Relaxed structures: Im-3m Na(110) on C2/c Cu6Sn5(100)

11 cells of Na(110) on 2 of Cu6Sn5(100), with [1-13] along [010]; the film is strained by +4.3% and +0.1% in the plane and −2.1% along its normal. The learned potential PET-MAD placed the film on the substrate, for up to three pairs of terminations. DFT then relaxed up to 6 Å on each side of the interface, with the rest of the substrate held and the rest of the film rigid, and the same atoms of each slab alone.

The interface (Cu72Na44Sn60), relaxed in r2SCAN+rVV10:
176
Lattice="7.2367 0 0 0 19.6478 0 0 0 40.32" pbc="T T F"
Sn 6.291 4.274 7.241
Sn 0.934 9.192 7.238
Sn 6.291 14.098 7.241
Sn 0.934 19.016 7.238
Cu 0.19 1.898 7.547
Cu 7.044 6.812 7.543
Cu 0.19 11.722 7.547
Cu 7.044 16.636 7.543
Sn 2.65 2.724 8.196
Sn 4.585 7.64 8.197
Sn 2.65 12.548 8.196
Sn 4.585 17.464 8.197
Cu 3.293 0.071 8.482
Cu 3.943 4.985 8.48
Cu 3.293 9.895 8.482
Cu 3.943 14.809 8.48
Sn 1.47 5.638 9.246
Sn 1.47 15.462 9.246
Sn 5.764 0.724 9.253
Sn 5.764 10.548 9.253
Cu 1.169 0.83 9.611
Cu 0.103 3.275 9.579
Cu 6.066 5.744 9.61
Cu 7.133 8.185 9.58
Cu 1.169 10.653 9.611
Cu 0.103 13.099 9.579
Cu 6.066 15.568 9.61
Cu 7.133 18.009 9.58
Cu 3.475 1.439 10.592
Cu 3.76 6.348 10.591
Cu 3.475 11.263 10.592
Cu 3.76 16.172 10.591
Sn 4.862 3.676 10.655
Sn 2.376 8.586 10.654
Sn 4.862 13.5 10.655
Sn 2.376 18.41 10.654
Cu 0.068 4.696 11.612
Cu 7.169 9.605 11.613
Cu 0.068 14.52 11.612
Cu 7.169 19.429 11.613
Sn 1.151 2.243 11.828
Sn 6.087 7.153 11.828
Sn 1.151 12.067 11.828
Sn 6.087 16.977 11.828
Sn 4.742 0.231 12.591
Sn 2.495 5.144 12.591
Sn 4.742 10.055 12.591
Sn 2.495 14.967 12.591
Cu 3.591 2.709 12.81
Cu 3.646 7.621 12.81
Cu 3.591 12.533 12.81
Cu 3.646 17.445 12.81
Sn 6.066 3.627 13.736
Sn 1.171 8.539 13.736
Sn 6.066 13.451 13.736
Sn 1.171 18.363 13.736
Cu 7.058 1.012 13.805
Cu 0.179 5.924 13.805
Cu 7.058 10.836 13.805
Cu 0.179 15.747 13.805
Sn 2.182 1.638 14.903
Cu 4.794 1.638 14.903
Cu 3.618 4.094 14.903
Cu 2.443 6.55 14.903
Sn 5.054 6.55 14.903
Cu 3.618 9.006 14.903
Sn 2.182 11.462 14.903
Cu 4.794 11.462 14.903
Cu 3.618 13.918 14.903
Cu 2.443 16.374 14.903
Sn 5.054 16.374 14.903
Cu 3.618 18.83 14.903
Cu 7.058 2.265 16.002
Cu 0.179 7.176 16.002
Cu 7.058 12.088 16.002
Cu 0.179 17 16.002
Sn 1.171 4.561 16.07
Sn 6.066 9.473 16.07
Sn 1.171 14.385 16.07
Sn 6.066 19.297 16.07
Cu 3.591 0.567 16.997
Cu 3.646 5.479 16.997
Cu 3.591 10.391 16.997
Cu 3.646 15.303 16.997
Sn 4.742 3.045 17.216
Sn 2.495 7.957 17.216
Sn 4.742 12.869 17.216
Sn 2.495 17.781 17.216
Sn 1.147 1.056 17.974
Sn 6.083 5.977 17.978
Sn 1.155 10.883 18.004
Sn 6.101 15.773 17.988
Cu 7.165 3.529 18.181
Cu 0.073 8.433 18.206
Cu 7.175 13.325 18.206
Cu 0.072 18.244 18.173
Sn 2.348 4.494 19.096
Sn 4.859 9.389 19.103
Sn 2.415 14.309 19.117
Sn 4.855 19.235 19.101
Cu 3.404 1.831 19.209
Cu 3.794 6.728 19.201
Cu 3.472 11.671 19.201
Cu 3.813 16.597 19.166
Cu 1.119 2.456 20.201
Cu 7.127 4.905 20.242
Cu 6.076 7.359 20.225
Cu 1.179 12.313 20.236
Cu 6.119 17.224 20.182
Cu 0.123 19.607 20.206
Cu 0.073 9.816 20.269
Cu 7.206 14.689 20.257
Sn 5.681 2.556 20.361
Sn 1.486 7.406 20.421
Sn 1.514 17.231 20.446
Sn 5.784 12.281 20.499
Cu 3.229 3.256 21.324
Cu 3.888 8.07 21.328
Cu 3.916 17.989 21.314
Cu 3.375 13.031 21.376
Sn 4.735 15.329 21.419
Sn 2.615 10.384 21.477
Sn 4.717 5.453 21.641
Sn 2.512 0.609 21.686
Cu 7.163 1.339 22.153
Cu 7.23 6.281 22.267
Cu 0.178 11.162 22.326
Cu 7.179 16.044 22.265
Sn 6.335 18.552 22.54
Sn 0.717 3.748 22.632
Sn 6.159 8.771 22.568
Sn 1.062 13.661 22.679
Na 2.688 16.215 23.586
Na 4.904 2.663 23.702
Na 1.899 8.399 23.772
Na 5.413 13.647 23.886
Na 2.639 5.364 24.16
Na 2.759 11.622 24.395
Na 3.991 19.126 24.449
Na 0.894 0.961 24.697
Na 5.852 6.362 24.698
Na 6.456 10.609 25.011
Na 6.966 16.86 25.025
Na 1.359 14.14 26.654
Na 7.007 3.607 27.01
Na 4.215 8.784 27.115
Na 3.076 1.855 27.306
Na 0.545 7.216 27.351
Na 4.992 15.945 27.363
Na 2.149 17.968 27.395
Na 6.105 19.588 27.437
Na 3.706 5.277 27.477
Na 4.804 12.442 27.471
Na 1.177 10.676 27.636
Na 0.956 0.856 30.27
Na 4.904 2.642 30.27
Na 1.614 4.428 30.27
Na 5.562 6.214 30.27
Na 2.272 8.001 30.27
Na 6.22 9.787 30.27
Na 2.93 11.573 30.27
Na 6.877 13.359 30.27
Na 3.588 15.145 30.27
Na 0.298 16.931 30.27
Na 4.246 18.717 30.27
Na 2.93 1.753 33.164
Na 6.878 3.539 33.164
Na 3.588 5.325 33.164
Na 0.299 7.111 33.164
Na 4.246 8.898 33.164
Na 0.957 10.684 33.164
Na 4.904 12.47 33.164
Na 1.615 14.256 33.164
Na 5.562 16.042 33.164
Na 2.272 17.828 33.164
Na 6.22 19.615 33.164

The strained slab of Im-3m Na(110) alone (Na44), relaxed in r2SCAN+rVV10:
44
Lattice="7.2367 0 0 0 19.6478 0 0 0 22.4" pbc="T T F"
Na 6.764 1.725 6.887
Na 3.474 3.518 6.885
Na 0.176 5.3 6.883
Na 4.121 7.08 6.884
Na 0.838 8.875 6.891
Na 4.781 10.653 6.884
Na 1.497 12.447 6.887
Na 5.439 14.222 6.88
Na 2.161 16.02 6.886
Na 6.098 17.801 6.885
Na 2.827 19.592 6.894
Na 4.786 0.825 9.732
Na 1.5 2.613 9.727
Na 5.44 4.399 9.723
Na 2.143 6.185 9.728
Na 6.095 7.972 9.726
Na 2.806 9.763 9.732
Na 6.75 11.549 9.73
Na 3.463 13.334 9.73
Na 0.173 15.124 9.722
Na 4.12 16.905 9.729
Na 0.834 18.692 9.727
Na 6.755 1.718 12.627
Na 3.465 3.504 12.627
Na 0.176 5.29 12.627
Na 4.123 7.076 12.627
Na 0.834 8.862 12.627
Na 4.781 10.648 12.627
Na 1.492 12.434 12.627
Na 5.439 14.221 12.627
Na 2.149 16.007 12.627
Na 6.097 17.793 12.627
Na 2.807 19.579 12.627
Na 4.781 0.829 15.52
Na 1.492 2.615 15.52
Na 5.439 4.401 15.52
Na 2.15 6.187 15.52
Na 6.097 7.973 15.52
Na 2.807 9.759 15.52
Na 6.755 11.546 15.52
Na 3.465 13.332 15.52
Na 0.176 15.118 15.52
Na 4.123 16.904 15.52
Na 0.834 18.69 15.52

The interface (Cu72Na44Sn60), relaxed in r2SCAN+rVV10:
176
Lattice="7.2367 0 0 0 19.6478 0 0 0 40.32" pbc="T T F"
Sn 6.235 1.879 7.306
Sn 1.001 6.79 7.303
Sn 6.235 11.703 7.306
Sn 1.001 16.613 7.303
Cu 0.126 4.213 7.63
Cu 7.111 9.12 7.632
Cu 0.126 14.037 7.63
Cu 7.111 18.944 7.632
Sn 4.963 4.848 8.402
Sn 2.27 9.757 8.401
Sn 4.963 14.672 8.402
Sn 2.27 19.581 8.401
Cu 4.841 0.044 8.576
Cu 3.761 2.361 8.578
Cu 2.394 4.956 8.576
Cu 3.477 7.271 8.581
Cu 4.841 9.868 8.576
Cu 3.761 12.185 8.578
Cu 2.394 14.78 8.576
Cu 3.477 17.095 8.581
Sn 1.247 2.819 9.572
Sn 5.989 7.73 9.571
Sn 1.247 12.643 9.572
Sn 5.989 17.554 9.571
Cu 7.097 0.613 9.692
Cu 0.14 5.525 9.692
Cu 7.097 10.437 9.692
Cu 0.14 15.349 9.692
Cu 3.629 3.85 10.611
Cu 3.606 8.762 10.612
Cu 3.629 13.674 10.611
Cu 3.606 18.586 10.612
Sn 4.806 1.417 10.873
Sn 2.433 6.328 10.873
Sn 4.806 11.241 10.873
Sn 2.433 16.152 10.873
Sn 6.087 4.31 11.586
Sn 1.151 9.222 11.587
Sn 6.087 14.134 11.586
Sn 1.151 19.046 11.587
Cu 0.021 1.913 11.84
Cu 7.216 6.828 11.838
Cu 0.021 11.737 11.84
Cu 7.216 16.652 11.838
Cu 3.44 0.194 12.819
Sn 2.448 2.809 12.75
Cu 3.797 5.106 12.819
Sn 4.789 7.721 12.75
Cu 3.44 10.018 12.819
Sn 2.448 12.633 12.75
Cu 3.797 14.93 12.819
Sn 4.789 17.545 12.75
Cu 1.175 0.82 13.917
Sn 5.801 0.82 13.917
Cu 0 3.276 13.917
Sn 1.436 5.732 13.917
Cu 6.062 5.732 13.917
Cu 0 8.188 13.917
Cu 1.175 10.644 13.917
Sn 5.801 10.644 13.917
Cu 0 13.1 13.917
Sn 1.436 15.556 13.917
Cu 6.062 15.556 13.917
Cu 0 18.012 13.917
Cu 3.44 1.447 15.015
Cu 3.797 6.359 15.015
Cu 3.44 11.271 15.015
Cu 3.797 16.183 15.015
Sn 4.789 3.743 15.084
Sn 2.448 8.655 15.084
Sn 4.789 13.567 15.084
Sn 2.448 18.479 15.084
Cu 0.027 4.661 16.011
Cu 7.21 9.573 16.011
Cu 0.027 14.485 16.011
Cu 7.21 19.397 16.011
Sn 1.123 2.227 16.23
Sn 6.113 7.139 16.23
Sn 1.123 12.051 16.23
Sn 6.113 16.963 16.23
Sn 4.742 0.231 17.015
Sn 2.495 5.144 17.015
Sn 4.742 10.055 17.015
Sn 2.495 14.967 17.015
Cu 3.591 2.709 17.234
Cu 3.646 7.621 17.234
Cu 3.591 12.533 17.234
Cu 3.646 17.445 17.234
Cu 7.04 1.007 18.191
Sn 6.036 3.651 18.15
Cu 0.197 5.916 18.189
Sn 1.178 8.563 18.154
Cu 7.017 10.834 18.188
Sn 6.043 13.484 18.157
Cu 0.221 15.747 18.191
Sn 1.215 18.395 18.156
Sn 2.158 1.62 19.322
Cu 4.774 1.643 19.294
Cu 3.62 4.073 19.323
Sn 5.076 6.531 19.314
Cu 2.463 6.574 19.293
Cu 3.582 8.994 19.317
Sn 2.122 11.466 19.308
Cu 4.736 11.497 19.302
Cu 3.635 13.91 19.33
Cu 2.501 16.388 19.303
Sn 5.119 16.377 19.318
Cu 3.634 18.819 19.337
Cu 7.027 2.343 20.29
Cu 0.189 7.215 20.296
Cu 6.994 12.145 20.296
Cu 0.26 17.079 20.291
Sn 1.224 4.618 20.539
Sn 5.961 9.521 20.52
Sn 1.263 14.428 20.567
Sn 6.025 19.355 20.577
Cu 3.591 0.588 21.44
Cu 3.647 5.497 21.404
Cu 3.509 10.411 21.396
Cu 3.733 15.321 21.418
Sn 4.704 3.045 21.667
Sn 2.509 7.962 21.683
Sn 4.616 12.845 21.728
Sn 2.657 17.754 21.708
Sn 1.119 1.163 22.303
Sn 1.018 10.881 22.329
Sn 6.247 15.837 22.304
Sn 6.081 5.993 22.367
Cu 7.151 3.545 22.507
Cu 0 8.396 22.455
Cu 7.12 13.314 22.476
Cu 0.204 18.285 22.475
Na 1.539 5.902 23.791
Na 5.51 10.786 23.869
Na 5.808 1.145 23.954
Na 1.671 15.813 23.969
Na 2.722 3.061 24.087
Na 4.948 17.782 24.125
Na 4.496 7.8 24.187
Na 2.363 12.648 24.305
Na 2.135 19.274 24.693
Na 5.412 14.193 24.751
Na 1.275 9.072 24.905
Na 5.802 4.456 25.189
Na 4.399 1.308 27.249
Na 0.959 2.66 27.153
Na 2.719 5.923 27.174
Na 6.937 11.482 27.213
Na 0.084 18.71 27.167
Na 6.415 7.528 27.282
Na 3.396 9.724 27.314
Na 0.237 15.143 27.342
Na 3.808 17.017 27.308
Na 3.484 13.349 27.5
Na 6.755 1.712 30.209
Na 3.466 3.498 30.209
Na 0.176 5.284 30.209
Na 4.123 7.071 30.209
Na 0.834 8.857 30.209
Na 4.781 10.643 30.209
Na 1.492 12.429 30.209
Na 5.439 14.215 30.209
Na 2.15 16.001 30.209
Na 6.097 17.788 30.209
Na 2.808 19.574 30.209
Na 4.782 0.823 33.103
Na 1.492 2.609 33.103
Na 5.439 4.395 33.103
Na 2.15 6.181 33.103
Na 6.097 7.968 33.103
Na 2.808 9.754 33.103
Na 6.755 11.54 33.103
Na 3.466 13.326 33.103
Na 0.176 15.112 33.103
Na 4.124 16.898 33.103
Na 0.834 18.685 33.103

The interface (Cu72Na44Sn60), relaxed in r2SCAN+rVV10:
176
Lattice="7.2367 0 0 0 19.6478 0 0 0 40.32" pbc="T T F"
Sn 4.704 1.165 7.344
Sn 2.517 6.07 7.347
Sn 4.704 10.989 7.344
Sn 2.517 15.894 7.347
Cu 3.947 3.731 7.414
Cu 3.28 8.64 7.415
Cu 3.947 13.555 7.414
Cu 3.28 18.463 7.415
Sn 6.374 4.41 8.057
Sn 0.853 9.327 8.056
Sn 6.374 14.234 8.057
Sn 0.853 19.151 8.056
Cu 7.101 1.897 8.42
Cu 0.128 6.81 8.418
Cu 7.101 11.721 8.42
Cu 0.128 16.634 8.418
Sn 2.405 2.675 9.164
Sn 4.831 7.585 9.16
Sn 2.405 12.499 9.164
Sn 4.831 17.409 9.16
Cu 3.351 0.115 9.491
Cu 3.882 5.029 9.492
Cu 3.351 9.939 9.491
Cu 3.882 14.853 9.492
Sn 5.718 0.816 10.409
Sn 1.518 5.736 10.41
Sn 5.718 10.64 10.409
Sn 1.518 15.56 10.41
Cu 1.111 0.79 10.505
Cu 0.048 3.306 10.455
Cu 6.124 5.702 10.506
Cu 7.185 8.218 10.455
Cu 1.111 10.614 10.505
Cu 0.048 13.13 10.455
Cu 6.124 15.526 10.506
Cu 7.185 18.042 10.455
Cu 3.395 1.439 11.613
Sn 4.825 3.691 11.618
Cu 3.841 6.352 11.61
Sn 2.413 8.604 11.617
Cu 3.395 11.263 11.613
Sn 4.825 13.515 11.618
Cu 3.841 16.176 11.61
Sn 2.413 18.427 11.617
Cu 0.027 4.661 12.557
Cu 7.21 9.573 12.557
Cu 0.027 14.485 12.557
Cu 7.21 19.397 12.557
Sn 1.123 2.227 12.776
Sn 6.113 7.139 12.776
Sn 1.123 12.051 12.776
Sn 6.113 16.963 12.776
Sn 4.742 0.231 13.561
Sn 2.495 5.144 13.561
Sn 4.742 10.055 13.561
Sn 2.495 14.967 13.561
Cu 3.591 2.709 13.78
Cu 3.646 7.621 13.78
Cu 3.591 12.533 13.78
Cu 3.646 17.445 13.78
Sn 6.066 3.627 14.707
Sn 1.171 8.539 14.707
Sn 6.066 13.451 14.707
Sn 1.171 18.363 14.707
Cu 7.058 1.012 14.775
Cu 0.179 5.924 14.775
Cu 7.058 10.836 14.775
Cu 0.179 15.747 14.775
Sn 2.182 1.638 15.874
Cu 4.794 1.638 15.874
Cu 3.618 4.094 15.874
Cu 2.443 6.55 15.874
Sn 5.054 6.55 15.874
Cu 3.618 9.006 15.874
Sn 2.182 11.462 15.874
Cu 4.794 11.462 15.874
Cu 3.618 13.918 15.874
Cu 2.443 16.374 15.874
Sn 5.054 16.374 15.874
Cu 3.618 18.83 15.874
Cu 7.058 2.265 16.972
Sn 1.171 4.561 17.041
Cu 0.179 7.176 16.972
Sn 6.066 9.473 17.041
Cu 7.058 12.088 16.972
Sn 1.171 14.385 17.041
Cu 0.179 17 16.972
Sn 6.066 19.297 17.041
Cu 3.65 0.537 17.953
Cu 3.603 5.47 17.953
Cu 3.627 10.385 17.956
Cu 3.619 15.29 17.953
Sn 4.773 3.065 18.187
Sn 2.456 7.979 18.188
Sn 4.767 12.879 18.197
Sn 2.486 17.797 18.178
Sn 1.177 1.074 18.912
Sn 6.052 5.985 18.938
Sn 1.171 10.888 18.926
Sn 6.094 15.773 18.914
Cu 7.173 3.519 19.199
Cu 0.045 8.421 19.204
Cu 7.202 13.349 19.174
Cu 0.065 18.274 19.154
Cu 3.494 1.825 20.051
Sn 2.302 4.552 20.126
Cu 3.732 6.772 20.091
Sn 4.888 9.449 20.127
Cu 3.444 11.676 20.115
Sn 2.357 14.383 20.122
Cu 3.822 16.59 20.08
Sn 4.918 19.246 20.171
Cu 0.144 0.07 21.244
Cu 1.224 2.433 21.232
Cu 0.138 9.897 21.228
Cu 1.199 12.313 21.222
Cu 6.082 17.114 21.16
Cu 7.056 4.978 21.257
Cu 5.991 7.368 21.264
Sn 5.833 12.328 21.321
Cu 7.2 14.771 21.293
Sn 1.44 17.299 21.284
Sn 5.904 2.458 21.481
Sn 1.315 7.4 21.528
Cu 3.471 3.153 22.054
Cu 3.738 8.137 22.104
Cu 3.473 13.111 22.112
Cu 3.876 17.761 22.203
Sn 2.716 0.534 22.346
Sn 4.548 5.49 22.437
Sn 2.488 10.476 22.559
Sn 4.981 15.288 22.753
Na 1.564 4.68 23.633
Na 5.65 9.919 23.566
Na 2.037 15.5 23.737
Na 6.741 18.035 23.812
Na 0.172 12.873 24.024
Na 0.549 1.578 24.226
Na 6.396 6.874 24.373
Na 4.596 2.714 24.574
Na 2.602 7.912 24.641
Na 3.756 12.559 24.808
Na 3.598 18.72 24.912
Na 5.466 15.732 26.348
Na 1.189 10.472 26.747
Na 3.736 5.295 27.041
Na 6.229 0.014 27.24
Na 7.033 3.63 27.168
Na 4.606 8.87 27.275
Na 1.711 14.037 27.319
Na 2.827 1.623 27.356
Na 1.933 17.559 27.352
Na 0.534 7.022 27.47
Na 5.395 12.278 27.523
Na 1.095 0.732 30.169
Na 5.043 2.518 30.169
Na 1.753 4.304 30.169
Na 5.701 6.091 30.169
Na 2.411 7.877 30.169
Na 6.359 9.663 30.169
Na 3.069 11.449 30.169
Na 7.016 13.235 30.169
Na 3.727 15.021 30.169
Na 0.438 16.808 30.169
Na 4.385 18.594 30.169
Na 3.069 1.629 33.062
Na 7.017 3.415 33.062
Na 3.727 5.202 33.062
Na 0.438 6.988 33.062
Na 4.385 8.774 33.062
Na 1.096 10.56 33.062
Na 5.043 12.346 33.062
Na 1.754 14.132 33.062
Na 5.701 15.918 33.062
Na 2.412 17.705 33.062
Na 6.359 19.491 33.062
